Relaxed structures: amorphous B70Si30 oxynitride with 50% N

A learned potential made each cell by melting and quenching, and DFT then relaxed it at 0 K.

A cell of the glass, with its volume free (B31N29O29Si13), relaxed in r2SCAN+rVV10:
102
Lattice="10.7917 0 0 0 10.7917 0 0 0 10.7917" pbc="T T T"
B 7.004 4.121 0.12
N 6.389 2.795 0.489
N 3.352 5.532 0.61
B 9.589 9.285 0.639
O 10.499 2.515 0.686
O 3.751 2.585 0.656
N 8.31 4.4 0.744
O 8.383 1.114 1.255
N 10.45 10.3 1.341
Si 9.979 1.178 1.5
Si 7.413 7.719 1.455
O 8.81 8.526 1.477
Si 5.064 2.734 1.611
B 3.963 4.994 1.591
Si 8.222 4.98 2.323
N 7.098 6.238 2.333
N 4.673 4.236 2.529
N 6.171 8.343 2.454
B 0.173 9.636 2.457
O 5.136 1.461 2.591
O 9.662 5.624 2.658
B 5.957 6.954 2.878
O 10.448 1.476 3.056
O 7.934 3.758 3.359
N 0.599 8.887 3.396
B 5.687 9.254 3.434
N 1.063 5.341 3.589
N 4.818 6.52 3.614
B 0.473 2.207 3.742
B 4.888 5.047 3.798
B 10.443 5.495 3.752
N 6.489 10.368 3.923
B 3.897 7.603 4.017
N 4.397 8.978 4.026
Si 5.557 0.977 4.107
B 1.726 8.676 4.195
N 2.498 7.436 4.307
N 1.303 2.89 4.448
B 1.925 6.138 4.442
B 1.524 4.264 4.529
B 3.597 10.014 4.673
N 6.216 2.325 4.904
Si 7.619 3.346 4.895
O 2.266 9.775 4.868
B 7.509 10.053 4.899
O 8.615 0.045 4.958
N 4.112 0.542 5.006
O 9.882 5.379 5.025
N 5.164 4.538 5.074
B 5.122 3.115 5.393
N 2.252 5.147 5.457
O 8.834 2.529 5.58
O 7.345 9.031 5.805
N 7.408 4.763 5.907
B 3.519 1.384 6.026
Si 9.023 1.023 6.196
N 4.126 2.65 6.306
B 6.004 4.922 6.26
Si 8.851 5.612 6.252
O 8.595 7.18 6.395
N 10.581 0.77 6.637
B 1.054 0.892 6.617
B 1.92 5.25 6.829
B 8.1 8.377 6.766
N 2.391 1.026 6.922
O 1.185 6.325 7.306
O 7.899 0.73 7.368
N 5.321 4.855 7.527
Si 3.893 3.806 7.561
O 9.469 5.071 7.649
O 2.358 4.305 7.707
N 8.325 8.909 8.106
O 5.881 9.777 8.144
B 1.66 7.078 8.342
O 1.237 8.391 8.41
Si 7.381 10.373 8.391
B 4.619 10.062 8.542
Si 2.661 0.967 8.634
N 3.616 9.027 8.68
O 4.246 0.574 8.754
B 2.165 9.32 8.756
B 9.777 5.622 8.853
B 5.471 4.497 8.981
B 3.875 7.687 9.094
B 9.176 8.264 9.1
N 4.419 3.522 9.185
N 2.76 6.726 9.16
O 9.61 6.956 9.157
O 1.728 10.55 9.159
O 2.435 2.257 9.551
O 8.562 2.549 9.79
O 10.292 4.721 9.788
N 4.857 6.924 9.819
O 7.239 0.284 9.875
N 6.384 5.045 9.987
B 3.569 2.836 10.122
O 9.61 9.136 10.102
B 3.591 6.193 10.206
B 6.173 6.507 10.155
Si 9.532 3.585 10.645
Si 7.552 1.633 10.727
O 7.103 7.387 10.681

A cell of the glass, with its volume free (B31N29O29Si13), relaxed in r2SCAN+rVV10:
102
Lattice="10.6104 0 0 0 10.6104 0 0 0 10.6104" pbc="T T T"
O 9.173 1.096 0.015
N 2.108 8.048 0.125
O 3.984 9.968 0.07
B 1.558 2.96 0.269
Si 7.842 7.25 0.326
O 4.884 3.901 0.47
O 0.239 5.646 0.49
Si 0.005 0.656 0.612
O 8.248 5.741 0.725
B 3.687 4.536 0.827
O 1.026 1.938 0.953
B 5.595 2.831 0.962
N 2.32 4.077 0.964
N 3.837 6.012 1.007
N 7.103 2.725 1.055
Si 3.16 9.079 1.173
O 4.814 1.829 1.493
N 6.701 10.467 1.579
B 7.215 9.321 1.75
Si 1.144 5.193 1.786
N 7.594 7.997 1.853
O 2.154 10.059 1.938
B 4.605 6.774 1.96
N 4.238 8.185 2.201
N 10.476 0.047 2.276
B 7.619 2.187 2.302
O 1.462 6.704 2.42
Si 5.608 0.777 2.462
O 8.954 1.945 2.45
O 5.722 6.24 2.623
B 1.015 9.864 2.674
N 0.349 4.361 2.979
B 9.659 0.929 3.062
B 4.908 9.037 3.197
O 4.572 10.389 3.239
Si 6.849 7.251 3.289
N 6.632 1.819 3.359
B 1.586 7.433 3.559
N 1.162 8.849 3.748
N 5.968 8.525 4.012
B 0.234 3.866 4.147
B 6.413 2.847 4.271
O 9.569 0.87 4.417
O 7.419 3.788 4.437
N 7.904 6.542 4.506
O 2.204 6.816 4.63
O 5.204 3.041 4.954
B 1.266 9.376 5.078
O 0.087 3.31 5.303
Si 7.207 5.153 5.269
N 1.141 0.225 5.402
O 5.566 5.358 5.377
B 8.994 7.013 5.416
B 6.438 8.879 5.368
B 10.283 0.423 5.47
O 7.413 9.85 5.538
B 4.845 4.207 5.61
B 2.078 7.242 5.928
N 9.317 8.302 5.933
O 9.813 6.024 6.036
B 8.654 9.583 6
B 1.91 1.151 6.182
N 1.281 8.433 6.208
N 3.358 1.289 6.371
N 6.045 8.104 6.446
O 9.522 10.559 6.515
B 0.283 3.064 6.665
N 3.864 4.037 6.654
B 4.054 2.548 6.806
O 7.725 4.948 6.8
B 10.567 8.296 6.814
O 2.749 6.545 6.874
B 5.673 7.036 7.025
N 1.197 2.073 7.085
Si 9.253 5.186 7.354
N 10.166 3.777 7.648
Si 3.667 5.481 7.664
N 5.003 2.051 7.806
Si 3.895 0.743 7.93
N 5.266 6.146 7.997
O 10.393 8.136 8.149
B 6.216 2.21 8.39
O 4.506 9.938 8.367
B 1.687 2.072 8.471
N 9.342 6.045 8.835
O 2.661 1.185 8.896
N 7.348 2.182 8.955
B 10.459 3.427 9.047
B 9.562 7.459 8.993
O 2.958 5.555 9.154
B 5.502 7.04 9.171
N 1.165 3.001 9.42
N 4.389 7.83 9.581
B 4.321 9.268 9.554
O 6.666 7.139 9.835
N 9.422 3.608 10.062
O 9.032 8.049 10.128
Si 3.179 6.799 10.227
N 0.618 10.13 10.171
Si 8.225 2.397 10.347
B 1.224 9.014 10.291
Si 9.458 5.224 10.39

A cell of the glass, with its volume free (B30N28O29Si13), relaxed in r2SCAN+rVV10:
100
Lattice="10.6477 0 0 0 10.6477 0 0 0 10.6477" pbc="T T T"
Si 5.848 1.911 0.179
B 7.852 3.887 0.494
N 3.431 7.862 0.674
O 6.974 2.903 0.838
B 4.643 8.671 0.841
N 1.608 10.327 0.997
O 4.718 1.831 1.338
N 8.567 4.723 1.425
B 8.218 6.155 1.447
B 0.696 9.154 1.366
O 9.237 7.095 1.491
N 6.839 6.473 1.6
B 10.546 6.714 1.584
N 0.915 7.739 1.607
N 0.258 5.314 1.783
B 9.847 4.317 1.891
O 4.808 9.333 2.033
N 10.338 9.948 2.041
B 0.806 0.242 2.098
Si 2.544 7.493 2.096
B 6.191 5.721 2.415
N 10.019 2.997 2.588
B 9.136 9.592 2.595
O 6.421 0.55 2.767
Si 5.005 1.311 2.858
N 2.782 5.964 2.905
B 3.752 9.661 2.864
B 0.746 2.544 2.961
N 7.971 9.362 3.042
N 1.207 1.179 3.126
O 1.746 3.478 3.123
Si 1.347 5.059 3.055
N 5.495 4.865 3.248
O 2.81 8.719 3.17
N 3.677 0.351 3.362
B 7.098 10.313 3.561
B 6.12 3.598 3.657
O 7.482 3.502 3.804
B 2.443 0.916 3.919
O 5.244 2.568 3.865
Si 8.956 2.832 3.991
Si 4.074 5.54 3.989
O 0.453 5.418 4.367
O 4.629 6.98 4.511
O 6.955 10.482 4.934
N 8.907 1.401 4.996
O 2.454 1.197 5.262
N 10.021 3.413 5.271
O 3.585 4.602 5.273
B 0.241 4.548 5.423
B 7.872 0.563 5.595
B 9.925 2.081 5.834
B 4.314 7.058 5.853
N 2.932 7.226 6.228
B 2.992 0.479 6.298
O 5.448 3.904 6.519
B 4.088 4.02 6.459
N 0.938 4.896 6.603
B 2.204 8.43 6.568
O 5.306 6.714 6.68
N 2.808 9.728 6.659
O 10.624 1.526 6.868
O 7.786 0.531 6.979
Si 1.675 6.392 7.045
N 0.921 7.947 7.125
B 6.563 4.089 7.292
N 3.716 0.911 7.518
N 7.476 3.02 7.553
N 3.264 3.533 7.596
B 6.291 6.665 7.59
B 7.976 1.65 7.688
N 6.919 5.394 7.901
Si 1.687 4.171 7.958
B 3.25 10.254 7.956
N 6.603 7.872 8.359
B 0.338 8.149 8.435
Si 10.535 1.77 8.488
O 2.025 5.693 8.539
Si 3.787 2.205 8.617
O 9.635 8.314 8.567
B 8.187 3.108 8.808
O 0.701 3.181 8.779
N 8.886 1.84 8.851
O 4.161 7.632 8.855
B 7.76 5.387 9.098
Si 8.152 8.039 9.176
B 5.424 8.14 9.186
O 0.614 0.574 9.282
N 2.971 9.86 9.298
O 5.205 2.457 9.42
O 1.21 7.992 9.527
N 8.043 4.134 9.733
O 8.297 6.493 9.693
Si 2.858 8.192 9.729
O 2.791 1.8 9.889
Si 2.015 0.363 10.112
O 7.937 9.284 10.191
N 5.556 8.895 10.416
B 6.696 9.805 10.461
O 6.559 0.499 10.556

A cell of the glass, with its volume free (B31N29O29Si13), relaxed in r2SCAN+rVV10:
102
Lattice="10.4995 0 0 0 10.4995 0 0 0 10.4995" pbc="T T T"
O 1.62 4.913 0.242
O 2.634 2.46 0.466
N 7.065 0.973 0.785
B 0.229 8.766 0.895
B 6.045 1.907 1.231
N 6.409 3.339 1.306
Si 1.978 3.73 1.289
O 3.03 10.256 1.317
B 4.326 0.151 1.38
N 4.699 1.534 1.42
B 3.68 2.518 1.394
B 6.763 10.2 1.456
N 1.256 8.663 1.649
N 5.398 9.73 1.575
B 2.598 9.035 1.825
O 0.682 3.247 2.097
N 3.471 3.679 2.214
O 7.685 9.557 2.233
B 5.015 8.546 2.293
B 10.001 3.819 2.421
O 9.868 5.181 2.448
N 3.618 8.222 2.501
N 8.851 3.106 2.809
Si 7.212 3.69 2.762
N 6.104 7.776 2.885
N 7.087 5.429 3.098
B 5.868 6.374 3.125
O 9.286 7.418 3.116
B 7.226 8.63 3.152
Si 8.767 5.909 3.407
N 4.432 6.062 3.364
B 3.361 7.104 3.375
B 8.527 2.011 3.71
Si 3.919 4.457 3.672
N 7.052 2.261 3.898
B 9.178 8.363 4.103
N 9.35 1.07 4.337
N 2.169 7.063 4.297
O 7.871 8.681 4.39
O 2.186 10.089 4.447
N 2.413 4.503 4.52
B 9.872 10.419 4.53
O 2.422 1.988 4.567
N 10.307 9.086 4.626
N 5.152 3.961 4.787
Si 1.522 8.617 4.887
B 2.037 3.229 5.02
O 9.056 5.694 4.998
B 1.844 5.777 5.046
B 2.087 0.762 5.162
Si 6.399 2.881 5.301
B 5.977 4.903 5.565
N 4.702 10.309 5.825
O 5.778 6.212 5.85
O 4.35 8.017 5.924
N 7.162 4.217 6.044
O 1.023 5.665 6.119
B 4.545 6.716 6.142
B 5.266 0.873 6.237
O 1.242 3.198 6.192
B 5.144 9.06 6.314
Si 8.442 5.256 6.445
N 1.529 0.795 6.528
O 1.704 8.597 6.509
N 5.856 2.003 6.679
O 3.544 5.96 6.653
B 1.059 2.035 7.078
N 6.236 8.868 7.253
Si 0.763 4.48 7.381
N 7.897 6.456 7.53
Si 1.639 9.864 7.503
B 3.437 4.96 7.558
N 9.662 5.006 7.673
O 4.517 4.132 7.778
Si 5.171 2.694 8.146
Si 6.712 7.455 8.115
N 0.444 2.63 8.182
N 2.203 4.828 8.32
O 3.951 1.639 8.44
B 9.042 6.119 8.369
O 0.288 9.634 8.362
O 2.93 9.97 8.498
O 7.639 0.579 8.649
B 4.004 0.287 8.719
O 5.309 6.813 8.695
Si 6.65 9.788 8.654
B 10.158 2.064 9.233
O 5.191 10.287 9.222
N 6.299 2.888 9.409
N 7.491 8.432 9.36
O 9.371 6.827 9.498
B 5.025 5.877 9.644
B 10.327 10.078 9.568
O 8.949 2.615 9.665
B 2.49 5.128 9.689
Si 7.579 1.739 9.808
B 8.826 8.083 9.791
O 10.432 0.874 9.915
O 3.744 5.606 10.032
O 6.06 5.224 10.257
B 6.24 3.895 10.495
N 9.737 9.041 10.464

A cell of the glass, with its volume free (B31N29O29Si13), relaxed in r2SCAN+rVV10:
102
Lattice="10.5559 0 0 0 10.5559 0 0 0 10.5559" pbc="T T T"
B 3.446 1.85 0.111
B 0.666 8.858 0.156
N 10.554 7.618 0.536
N 9.948 1.986 0.565
N 6.754 0.564 0.709
Si 7.287 3.488 0.706
O 3.612 9.181 0.732
Si 0.91 1.162 0.789
Si 2.968 4.462 0.827
B 6.436 9.719 0.857
N 0.418 10.069 0.863
N 3.673 2.91 1.069
O 6.29 7.104 1.27
O 1.425 4.425 1.4
O 6.35 4.567 1.437
N 3.843 5.72 1.618
B 9.058 1.718 1.737
B 10.012 7.425 1.837
B 5.852 0.597 1.914
N 7.969 2.631 2.035
Si 5.538 5.861 1.955
B 10.051 9.928 1.995
N 5.696 9.758 2.168
O 1.472 1.428 2.342
Si 4.069 9.258 2.328
B 4.316 2.703 2.354
N 9.784 6.112 2.426
B 3.145 6.685 2.425
N 9.31 0.515 2.532
Si 0.764 5.348 2.545
N 5.383 1.77 2.609
N 9.899 8.639 2.64
O 1.84 6.569 2.767
O 3.114 10.41 2.954
N 3.92 7.759 3.069
B 2.056 0.649 3.344
Si 6.851 2.278 3.318
O 3.941 3.553 3.361
O 5.632 6.127 3.576
B 8.586 0.293 3.792
O 0.386 4.722 4.033
O 7.511 1.047 4.125
Si 9.59 5.727 4.136
B 4.728 7.039 4.078
O 6.563 3.412 4.407
Si 9.921 8.663 4.352
O 8.304 4.907 4.595
B 3.606 3.681 4.676
O 8.921 9.893 4.7
N 1.61 0.537 4.756
B 7.666 3.84 5.102
N 9.732 7.12 5.068
O 2.667 2.869 5.209
B 1.855 9.697 5.269
O 4.155 4.637 5.443
N 0.795 8.758 5.351
N 4.435 7.044 5.494
O 3.155 9.466 5.592
B 0.344 7.461 5.93
Si 1.832 1.744 5.986
B 4.331 5.781 6.147
O 8.074 3.143 6.207
Si 4.023 8.411 6.474
N 0.358 2.41 6.679
O 0.749 6.82 7.011
N 5.439 9.14 6.99
B 0.504 3.833 7.069
B 5.327 10.408 7.141
O 5.203 1.137 7.308
N 9.909 4.704 7.351
N 2.7 1.48 7.546
N 1.67 4.511 7.53
Si 8.496 3.815 7.625
N 4.298 5.681 7.598
B 4.102 1.918 7.728
O 2.987 7.971 7.673
B 0.504 5.678 7.832
B 10.423 1.802 7.858
O 6.957 4.031 8.209
N 4.467 3.163 8.289
Si 3.223 4.46 8.252
O 0.524 0.825 8.525
B 5.093 6.316 8.513
O 9.328 2.472 8.615
B 1.881 1.229 8.728
B 2.498 8.65 8.742
B 5.902 3.328 8.827
O 3.255 9.784 9.072
O 0.351 5.976 9.216
N 5.815 6.736 9.467
N 1.35 8.343 9.513
O 2.981 4.817 9.818
B 0.561 7.125 9.838
N 2.103 1.575 10.14
N 6.255 2.681 10.086
B 9.381 2.78 10.086
O 8.608 3.877 10.343
B 3.812 10.073 10.264
N 4.46 0.867 10.358
O 6.597 8.857 10.393
B 5.836 1.344 10.467
B 6.232 7.525 10.525

A cell of the glass, with its volume free (B29N29O28Si14), relaxed in r2SCAN+rVV10:
100
Lattice="10.369 0 0 0 10.369 0 0 0 10.369" pbc="T T T"
O 7.586 5.768 0.039
N 9.55 1.422 0.146
Si 5.844 2.161 0.135
B 3.544 0.607 0.297
O 5.995 3.775 0.311
N 4.18 9.654 0.263
O 2.041 8.637 0.456
N 2.146 0.783 0.646
O 5.95 8.01 0.733
N 8.688 3.466 0.81
O 1.024 4.877 0.845
O 9.764 7.122 0.872
Si 7.318 4.467 0.958
N 10.339 9.642 1.008
B 5.275 9.188 1.085
B 1.53 9.798 1.223
B 10.07 8.331 1.473
O 6.32 1.562 1.571
B 1.973 1.693 1.721
Si 9.511 2.237 1.666
B 1.27 4.153 1.952
N 0.821 2.693 2.119
O 5.575 9.798 2.284
B 5.778 0.759 2.539
O 7.089 4.93 2.465
N 1.854 9.734 2.711
N 2.819 1.671 2.909
O 10.221 8.27 2.902
O 8.695 1.85 2.999
N 2.018 4.451 3.129
B 2.671 0.286 3.412
B 0.601 9.482 3.456
O 1.511 6.725 3.631
O 10.168 0.244 3.664
O 5.443 1.28 3.753
Si 1.922 2.852 3.765
B 7.108 4.972 3.809
B 2.338 5.692 3.829
B 8.983 0.802 3.889
B 0.396 7.413 4.068
N 6.629 6.08 4.621
O 3.421 5.74 4.671
N 3.146 0.074 4.782
N 7.535 3.945 4.763
O 0.869 8.831 4.758
O 9.817 6.787 4.861
B 6.393 7.499 4.858
O 5.068 7.88 4.863
N 8.091 0.788 5.008
Si 4.66 0.851 5.123
Si 8.124 2.485 5.439
N 7.451 8.324 5.388
N 1.836 2.83 5.494
Si 3.965 6.97 5.627
O 9.743 2.768 5.715
Si 2.163 9.363 5.655
N 4.436 2.341 6.013
Si 7.009 5.102 5.988
Si 8.793 7.374 6.003
O 2.779 7.952 6.004
Si 7.271 9.969 6.035
O 5.661 10.31 5.982
B 3.163 3.049 6.214
B 0.576 3.139 6.231
B 5.672 2.963 6.55
N 7.064 2.468 6.79
N 5.637 4.377 6.822
O 8.177 5.966 6.759
N 9.533 8.444 7.035
O 1.612 9.913 7.07
N 3.153 4.137 7.172
B 4.381 4.953 7.165
N 4.309 6.39 7.196
N 0.635 3.924 7.491
N 7.643 10.044 7.707
B 1.944 4.531 7.856
Si 0.525 8.981 7.885
B 7.547 2.546 8.128
B 8.744 9.082 8.205
B 9.822 4.115 8.306
B 4.521 7.302 8.337
O 1.199 7.581 8.429
O 5.705 7.951 8.41
N 8.771 3.182 8.607
B 7.038 0.361 8.818
B 2.254 6.873 8.872
N 9.92 9.868 8.895
N 2.015 5.401 9.023
N 6.783 1.767 9.107
N 8.222 7.906 9.153
O 9.95 5.304 9.323
N 3.477 7.526 9.279
Si 6.665 8.337 9.656
B 0.932 5.214 9.921
O 6.808 9.955 9.924
B 8.947 2.641 9.992
Si 8.868 6.627 9.975
B 9.938 0.039 10.205
B 3.257 8.586 10.254
O 4.279 1.742 10.362
